Relaxed surfaces of Mo3Mn3B8 (Pmm2)

Miller indices refer to the conventional cell with roughly a = 3.0 Å, b = 3.1 Å, c = 13.3 Å. A slab's termination, or an adsorbate's site, needn't be the most stable one. Unless it was free, the lattice is the bulk crystal's, which may come from another functional.

A (112) slab (80 B, 30 Mn and 30 Mo atoms), relaxed in r2SCAN with the first 46 atoms held:
140
Lattice="4.366 0 0 -0.2195 28.2248 0 0 0 23.8793" pbc="T T F"
Mo 2.348 5.942 10.137
B 1.229 9.492 10.144
Mo 2.238 20.054 10.137
B 1.119 23.604 10.144
Mn 2.293 13.038 10.15
Mn 2.183 27.151 10.15
B 0.11 13.597 10.332
B 0 27.709 10.332
B 0.165 6.637 10.363
B 0.055 20.749 10.363
B 0.219 2.893 11.441
B 0.11 17.005 11.441
B 0.165 10.081 11.483
B 0.055 24.193 11.483
B 3.521 0.032 11.657
Mo 2.402 3.574 11.662
B 3.467 7.203 11.695
Mo 2.348 10.713 11.689
B 3.412 14.144 11.657
Mo 2.293 17.686 11.662
B 3.357 21.315 11.695
Mo 2.238 24.825 11.689
Mn 1.338 0.85 11.924
Mn 1.229 14.963 11.924
Mn 1.284 8.019 11.96
Mn 1.174 22.132 11.96
B 3.521 1.645 12.182
Mo 0.219 5.267 12.213
B 3.467 8.817 12.22
Mn 0.165 12.363 12.226
B 3.412 15.757 12.182
Mo 0.11 19.38 12.213
B 3.357 22.929 12.22
Mn 0.055 26.476 12.226
B 2.402 5.962 12.439
B 2.348 12.922 12.407
B 2.293 20.074 12.439
B 2.238 27.035 12.407
B 2.457 2.218 13.516
B 2.348 16.33 13.516
B 2.402 9.406 13.559
B 2.293 23.518 13.559
Mo 0.274 2.899 13.737
B 1.284 13.469 13.733
Mo 0.165 17.011 13.737
B 1.174 27.581 13.733
B 0.096 4.44 7.347
B -0.014 18.552 7.347
B 0.044 11.555 7.377
B -0.065 25.667 7.377
B 3.431 1.391 7.647
B 3.378 8.53 7.635
B 3.321 15.503 7.647
B 3.268 22.642 7.635
B 3.409 3.053 7.719
Mo 2.275 4.944 7.688
Mo 2.205 12.048 7.689
B 3.299 17.166 7.719
Mo 2.165 19.056 7.688
Mo 2.095 26.16 7.689
Mn 1.202 2.248 7.829
B 3.359 10.193 7.788
Mn 1.092 16.361 7.829
B 3.249 24.305 7.788
Mn 1.134 9.338 7.856
Mn 1.024 23.45 7.856
Mo 0.069 6.664 8.136
B 2.247 7.311 8.061
Mn 0.002 13.696 8.075
Mo -0.041 20.777 8.136
B 2.137 21.424 8.061
Mn -0.108 27.809 8.075
B 2.333 0.186 8.2
B 2.224 14.298 8.2
B 2.366 3.545 9.343
B 2.256 17.657 9.343
B 2.299 10.736 9.398
B 2.189 24.848 9.398
B 1.273 0.702 9.566
Mo 0.164 4.229 9.637
B 1.251 7.875 9.617
Mo 0.098 11.371 9.626
B 1.163 14.815 9.566
Mo 0.054 18.341 9.637
B 1.141 21.988 9.617
Mo -0.011 25.484 9.626
Mn 3.447 1.526 9.916
Mn 3.404 8.685 9.943
Mn 3.337 15.638 9.916
Mn 3.294 22.797 9.943
B 1.289 2.318 10.113
B 1.18 16.431 10.113
B 1.33 6.54 13.77
Mo 0.218 10.026 13.751
B 1.221 20.652 13.77
Mo 0.108 24.138 13.751
Mn 3.586 0.184 13.938
Mn 3.476 14.296 13.938
Mn 3.537 7.346 13.995
Mn 3.427 21.459 13.995
Mo 2.457 4.629 14.246
Mo 2.347 18.741 14.246
B 1.38 0.971 14.27
B 1.321 8.153 14.321
Mn 2.42 11.687 14.258
B 1.27 15.084 14.27
B 1.212 22.266 14.321
Mn 2.31 25.799 14.258
B 0.256 5.319 14.537
B 0.207 12.271 14.482
B 0.147 19.431 14.537
B 0.098 26.383 14.482
Mo 2.572 2.196 15.745
Mo 2.462 16.309 15.745
B 0.394 1.558 15.835
B 0.333 8.723 15.821
Mo 2.504 9.352 15.765
B 0.284 15.67 15.835
B 0.223 22.835 15.821
Mo 2.394 23.465 15.765
B 3.538 12.789 15.945
B 3.428 26.902 15.945
Mn 1.402 13.631 16.019
Mn 1.292 27.743 16.019
B 3.584 5.812 16.141
Mn 1.427 6.655 16.104
B 3.474 19.924 16.141
Mn 1.317 20.768 16.104
B 3.65 0.326 16.228
Mo 0.362 3.923 16.189
B 3.54 14.439 16.228
Mo 0.253 18.035 16.189
B 3.572 7.489 16.288
Mn 0.33 10.989 16.344
B 3.462 21.601 16.288
Mn 0.22 25.101 16.344
B 2.471 11.513 16.412
B 2.361 25.626 16.412
B 2.54 4.418 16.529
B 2.43 18.53 16.529

A (015) slab (96 B, 36 Mn and 36 Mo atoms), relaxed in r2SCAN with the first 56 atoms held:
168
Lattice="3.0481 0 0 0 41.2004 0 0 0 25.6028" pbc="T T F"
B 1.524 13.393 11.363
B 0 17.475 11.407
B 1.524 33.993 11.363
B 0 38.075 11.407
B 0 3.013 11.455
B 1.524 7.109 11.483
B 0 23.613 11.455
B 1.524 27.709 11.483
Mo 1.524 11.116 11.614
Mo 1.524 31.717 11.614
Mo 0 0.76 11.68
Mn 0 15.122 11.747
Mo 0 21.36 11.68
Mn 0 35.723 11.747
Mn 1.524 4.745 11.837
Mn 1.524 25.345 11.837
Mo 0 8.771 11.947
Mo 0 29.371 11.947
Mn 1.524 19.044 11.979
Mn 1.524 39.644 11.979
B 0 12.769 12.089
B 1.524 16.869 12.112
B 0 33.369 12.089
B 1.524 37.469 12.112
B 1.524 2.378 12.194
B 0 6.49 12.204
B 1.524 22.979 12.194
B 0 27.09 12.204
B 1.524 15.764 13.399
B 0 19.846 13.443
B 1.524 36.364 13.399
B 0 40.447 13.443
B 0 5.384 13.492
B 1.524 9.48 13.52
B 0 25.985 13.492
B 1.524 30.081 13.52
Mo 0 3.131 13.717
Mo 1.524 13.488 13.651
Mo 0 23.731 13.717
Mo 1.524 34.088 13.651
Mn 0 17.494 13.783
Mn 0 38.094 13.783
Mn 1.524 7.116 13.874
Mn 1.524 27.717 13.874
Mn 1.524 0.815 14.015
Mo 0 11.142 13.983
Mn 1.524 21.415 14.015
Mo 0 31.742 13.983
B 0 15.14 14.126
B 1.524 19.24 14.148
B 0 35.74 14.126
B 1.524 39.841 14.148
B 1.524 4.75 14.231
B 0 8.862 14.24
B 1.524 25.35 14.231
B 0 29.462 14.24
B 1.524 8.779 7.304
B 1.524 29.379 7.304
B 0 19.064 7.362
B 0 39.664 7.362
B 1.524 2.323 7.544
B 0 8.144 7.454
B 0 12.67 7.515
B 1.524 22.923 7.544
B 0 28.744 7.454
B 0 33.27 7.515
B 1.524 18.439 7.564
B 1.524 39.039 7.564
Mo 1.524 6.518 7.693
Mo 1.524 27.118 7.693
B 0 1.657 7.843
B 1.524 12.038 7.802
Mo 0 16.813 7.77
B 0 22.257 7.843
B 1.524 32.638 7.802
Mo 0 37.413 7.77
Mn 1.524 0.022 7.906
Mo 0 3.961 7.944
Mn 0 10.35 7.855
Mn 1.524 14.262 7.859
Mn 1.524 20.623 7.906
Mo 0 24.561 7.944
Mn 0 30.951 7.855
Mn 1.524 34.862 7.859
B 1.524 11.011 9.32
B 0 15.107 9.334
B 1.524 31.612 9.32
B 0 35.707 9.334
B 0 0.634 9.404
B 1.524 4.743 9.414
B 0 21.234 9.404
B 1.524 25.343 9.414
Mo 1.524 8.741 9.603
Mo 0 18.974 9.638
Mo 1.524 29.341 9.603
Mo 0 39.574 9.638
Mn 1.524 2.353 9.847
Mn 0 12.733 9.786
Mn 1.524 22.953 9.847
Mn 0 33.333 9.786
Mo 0 6.398 9.89
Mn 1.524 16.666 9.918
Mo 0 26.999 9.89
Mn 1.524 37.267 9.918
B 0 4.075 10.116
B 0 10.373 10.07
B 1.524 14.49 10.058
B 0 24.675 10.116
B 0 30.973 10.07
B 1.524 35.091 10.058
B 1.524 20.58 10.161
B 1.524 41.18 10.161
B 0 1.596 15.471
B 1.524 11.899 15.526
B 1.524 18.182 15.49
B 0 22.196 15.471
B 1.524 32.499 15.526
B 1.524 38.782 15.49
B 0 7.788 15.573
B 0 28.388 15.573
Mo 1.524 15.867 15.709
Mo 1.524 36.467 15.709
Mo 0 5.492 15.765
Mn 1.524 9.525 15.844
Mn 0 19.881 15.778
Mo 0 26.092 15.765
Mn 1.524 30.125 15.844
Mn 0 40.481 15.778
Mn 1.524 3.154 15.988
Mo 0 13.531 15.997
Mn 1.524 23.754 15.988
Mo 0 34.131 15.997
B 1.524 0.977 16.21
B 0 17.519 16.196
B 1.524 21.577 16.21
B 0 38.119 16.196
B 1.524 7.13 16.297
B 0 11.272 16.284
B 1.524 27.73 16.297
B 0 31.872 16.284
Mn 0 1.625 17.723
B 0 3.864 17.689
Mo 0 8.02 17.734
Mo 1.524 18.3 17.663
Mn 0 22.225 17.723
B 0 24.464 17.689
Mo 0 28.62 17.734
Mo 1.524 38.9 17.663
B 1.524 0.006 17.821
Mn 1.524 11.932 17.756
B 1.524 20.606 17.821
Mn 1.524 32.532 17.756
B 0 10.297 17.887
Mo 0 15.758 17.91
B 0 30.898 17.887
Mo 0 36.358 17.91
B 1.524 3.247 18.111
Mn 1.524 5.531 18.11
B 0 19.941 18.096
B 1.524 23.847 18.111
Mn 1.524 26.131 18.11
B 0 40.541 18.096
B 1.524 9.629 18.175
B 1.524 14.135 18.155
B 1.524 30.23 18.175
B 1.524 34.736 18.155
B 0 13.507 18.3
B 0 34.107 18.3

A (111) slab (80 B, 30 Mn and 30 Mo atoms, net moment 0.3 μB), relaxed in r2SCAN with the first 54 atoms held:
140
Lattice="4.366 0 0 -0.1097 27.1936 0 0 0 25.6222" pbc="T T F"
B 3.357 11.078 10.813
B 1.119 24.675 10.813
B 0.11 5.104 10.947
B 2.238 18.701 10.947
Mo 2.293 5.811 11.062
Mo 0.055 19.408 11.062
Mo 0.11 7.568 11.348
Mo 2.238 21.165 11.348
B 2.293 8.29 11.465
B 0.055 21.887 11.465
B 3.412 2.309 11.598
B 1.174 15.906 11.598
Mn 1.229 3.159 11.736
Mn 3.357 16.756 11.736
B 3.412 3.984 11.87
B 1.174 17.581 11.87
B 2.293 11.864 12.046
B 0.055 25.461 12.046
Mo 0.11 12.52 12.153
Mo 2.238 26.117 12.153
Mn 0.165 0.636 12.431
Mn 2.293 14.233 12.431
B 2.348 1.216 12.526
B 0.11 14.813 12.526
B 1.229 9.052 12.694
B 3.357 22.649 12.694
Mn 3.412 9.9 12.832
Mn 1.174 23.496 12.832
B 1.229 10.727 12.967
B 3.357 24.324 12.967
B 2.348 4.754 13.101
B 0.11 18.351 13.101
Mo 0.165 5.461 13.216
Mo 2.293 19.058 13.216
Mo 2.348 7.218 13.502
Mo 0.11 20.815 13.502
B 0.165 7.939 13.619
B 2.293 21.536 13.619
B 1.284 1.959 13.752
B 3.412 15.556 13.752
Mn 3.467 2.809 13.89
Mn 1.229 16.406 13.89
B 1.284 3.634 14.024
B 3.412 17.23 14.024
B 0.165 11.514 14.2
B 2.293 25.11 14.2
Mo 2.348 12.17 14.307
Mo 0.11 25.767 14.307
Mn 2.402 0.286 14.585
Mn 0.165 13.883 14.585
B 0.219 0.866 14.68
B 2.348 14.463 14.68
B 3.467 8.702 14.848
B 1.229 22.299 14.848
B 3.299 3.054 7.461
Mn 1.031 3.908 7.597
B 3.271 4.673 7.695
B 2.148 12.696 7.765
B -0.074 26.287 7.763
Mo 4.31 13.23 7.99
Mo 2.084 26.828 7.998
Mn 4.352 1.319 8.122
Mn 2.116 14.907 8.147
B 2.196 1.933 8.161
B -0.025 15.399 8.326
B 1.112 11.407 8.404
B 3.24 25.01 8.378
B 1.122 9.729 8.481
B 3.26 23.345 8.474
B 2.185 5.639 8.598
Mn 3.257 10.574 8.58
Mn 1.017 24.176 8.568
B -0.04 19.277 8.8
Mo 0.014 6.129 8.964
B 0.009 8.564 9.078
Mo 2.143 19.812 9.058
B 2.131 22.204 9.081
Mo 2.195 7.967 9.261
Mo -0.048 21.586 9.253
B 3.278 16.28 9.361
B 1.164 2.657 9.47
B 3.29 17.994 9.494
Mn 1.074 17.126 9.553
Mn 3.343 3.508 9.685
B 1.195 4.351 9.747
B 0.06 12.194 9.889
B 2.185 25.787 9.885
Mo 2.23 12.85 10.032
Mo -0.015 26.451 10.015
Mn 2.279 0.972 10.269
Mn 0.033 14.561 10.316
B 0.101 1.556 10.39
B 2.244 15.183 10.388
B 3.383 9.394 10.529
B 1.138 22.999 10.535
Mn 1.169 10.241 10.734
Mn 3.292 23.845 10.739
Mn 1.305 9.532 14.936
Mn 3.432 23.144 14.944
B 3.443 10.387 15.141
B 1.213 23.985 15.143
B 0.217 4.374 15.268
B 2.364 18.019 15.274
Mo 2.406 5.12 15.36
Mo 0.177 18.715 15.406
Mo 0.232 6.876 15.642
Mo 2.351 20.499 15.614
B 2.393 7.628 15.788
B 0.15 21.22 15.791
B 1.292 15.198 15.884
Mn 3.485 16.072 15.949
B 3.549 1.584 16.008
Mn 1.388 2.455 16.088
B 1.275 16.889 16.157
B 3.542 3.254 16.414
Mo 0.258 11.78 16.388
Mo 2.396 25.382 16.396
B 2.456 11.181 16.532
B 0.227 24.768 16.545
B 2.481 0.42 16.718
Mn 2.461 13.493 16.732
Mn 0.224 27.08 16.74
B 0.254 14.07 16.884
Mn 3.568 9.185 17.112
Mn 1.322 22.772 17.13
B 1.329 10.045 17.185
B 3.463 23.625 17.195
B 1.354 8.372 17.311
B 3.477 21.947 17.313
Mo 0.336 4.829 17.403
B 2.501 4.231 17.474
Mo 2.456 18.322 17.475
Mo 0.253 20.091 17.644
Mo 2.509 6.542 17.673
B 0.28 17.703 17.653
B 0.306 7.089 17.939
B 3.528 14.912 17.913
B 2.429 20.634 17.908
Mn 1.429 15.766 18.057
B 3.551 16.516 18.215

A (110) slab (80 B, 30 Mn and 30 Mo atoms), relaxed in r2SCAN:
140
Lattice="4.366 0 0 0 26.841 0 0 0 25.4914" pbc="T T F"
B 3.264 4.977 7.448
B 3.29 3.345 7.463
Mn 1.024 4.207 7.474
B 1.097 10.068 7.467
Mn 3.226 10.873 7.505
B 1.099 11.709 7.467
B 2.177 6.057 8.201
B 4.359 8.992 8.212
B 2.187 2.348 8.325
B 4.344 12.754 8.253
B 2.198 19.426 8.305
B 0.019 22.313 8.279
B 0.025 26.333 8.322
Mn 4.351 1.743 8.38
Mn 4.365 15.042 8.435
Mo 2.188 0.064 8.472
Mo 0.007 6.598 8.486
Mo 2.188 8.438 8.495
Mo 2.183 13.33 8.509
B 2.227 15.569 8.529
Mo 4.362 20.004 8.462
Mo 2.183 21.735 8.455
B 1.157 18.313 9.224
B 3.352 23.461 9.154
B 3.355 25.182 9.176
Mn 1.123 24.318 9.29
B 1.153 16.605 9.399
Mn 3.311 17.467 9.439
B 1.156 3.26 9.516
B 1.187 4.97 9.539
Mn 3.332 4.13 9.603
B 3.376 10.042 9.562
Mn 1.165 10.903 9.629
B 3.376 11.75 9.555
Mn 2.278 1.711 10.539
B 0.114 19.251 10.508
Mo 2.292 20.002 10.528
Mo 0.112 21.787 10.517
B 2.304 22.56 10.475
B 2.295 26.121 10.482
Mo 0.099 26.805 10.525
B 0.092 2.31 10.582
B 0.097 5.919 10.595
Mo 2.289 6.609 10.615
Mo 0.108 8.393 10.629
B 2.281 9.086 10.616
B 2.283 12.723 10.626
Mo 0.111 13.354 10.639
Mn 2.284 15.096 10.636
B 0.13 15.707 10.597
Mn 3.397 24.322 11.546
Mn 1.22 17.508 11.623
B 3.408 18.329 11.622
B 1.23 23.474 11.572
B 1.225 25.168 11.566
B 3.397 3.235 11.676
Mn 1.201 4.097 11.699
B 3.416 4.94 11.702
B 1.232 10.045 11.736
Mn 3.391 10.896 11.744
B 1.231 11.743 11.739
B 3.414 16.627 11.654
Mn 0.161 1.693 12.717
B 2.334 2.293 12.728
B 2.36 19.306 12.72
Mo 0.171 20.032 12.691
Mo 2.359 21.778 12.676
B 0.18 22.518 12.691
B 0.172 26.142 12.691
Mo 2.344 26.794 12.679
B 2.336 5.885 12.774
Mo 0.159 6.612 12.803
Mo 2.337 8.357 12.818
B 0.15 9.098 12.803
B 0.158 12.721 12.803
Mo 2.352 13.373 12.816
Mn 0.169 15.114 12.777
B 2.362 15.714 12.766
Mn 1.305 24.316 13.75
B 1.282 3.206 13.84
B 1.298 16.655 13.818
Mn 3.495 17.518 13.795
B 1.28 18.361 13.792
B 3.464 23.466 13.758
B 3.465 25.163 13.755
Mn 3.476 4.087 13.872
B 1.288 4.908 13.872
B 3.466 10.053 13.922
Mn 1.299 10.901 13.948
B 3.471 11.748 13.928
Mn 2.412 1.676 14.858
B 0.2 2.287 14.897
B 0.238 15.73 14.912
B 0.233 19.339 14.899
Mo 2.407 20.03 14.88
Mo 0.221 21.813 14.865
B 2.414 22.507 14.878
B 2.412 26.143 14.868
Mo 0.219 26.774 14.855
B 0.216 5.83 14.986
Mo 2.404 6.582 14.966
Mo 0.218 8.367 14.977
B 2.392 9.14 15.019
B 2.401 12.701 15.012
Mo 0.231 13.384 14.969
Mn 2.418 15.132 14.955
Mn 1.363 17.551 15.891
B 1.32 23.463 15.932
Mn 3.53 24.323 15.866
B 1.32 25.171 15.939
B 3.539 16.681 15.978
B 3.509 18.39 15.955
B 3.543 3.184 16.095
Mn 1.385 4.046 16.056
Mn 3.573 10.897 16.204
B 3.538 4.892 16.27
B 1.345 10.041 16.34
B 1.342 11.761 16.318
B 2.469 2.149 16.965
Mo 0.334 6.583 17.032
Mo 2.513 8.315 17.039
Mo 2.508 13.485 17.022
Mo 0.322 20.019 17.008
Mo 2.507 21.858 16.999
Mo 2.513 26.75 16.986
Mn 0.331 1.621 17.059
Mn 0.345 15.164 17.114
B 2.498 6.005 17.189
B 0.311 8.893 17.215
B 0.305 12.913 17.172
B 2.509 15.768 17.169
B 0.351 26.174 17.242
B 2.518 19.478 17.294
B 0.337 22.412 17.283
B 1.406 16.765 18.031
Mn 3.672 17.628 18.02
B 1.431 18.397 18.046
B 3.599 23.489 18.027
Mn 1.47 24.293 17.989
B 3.596 25.13 18.028
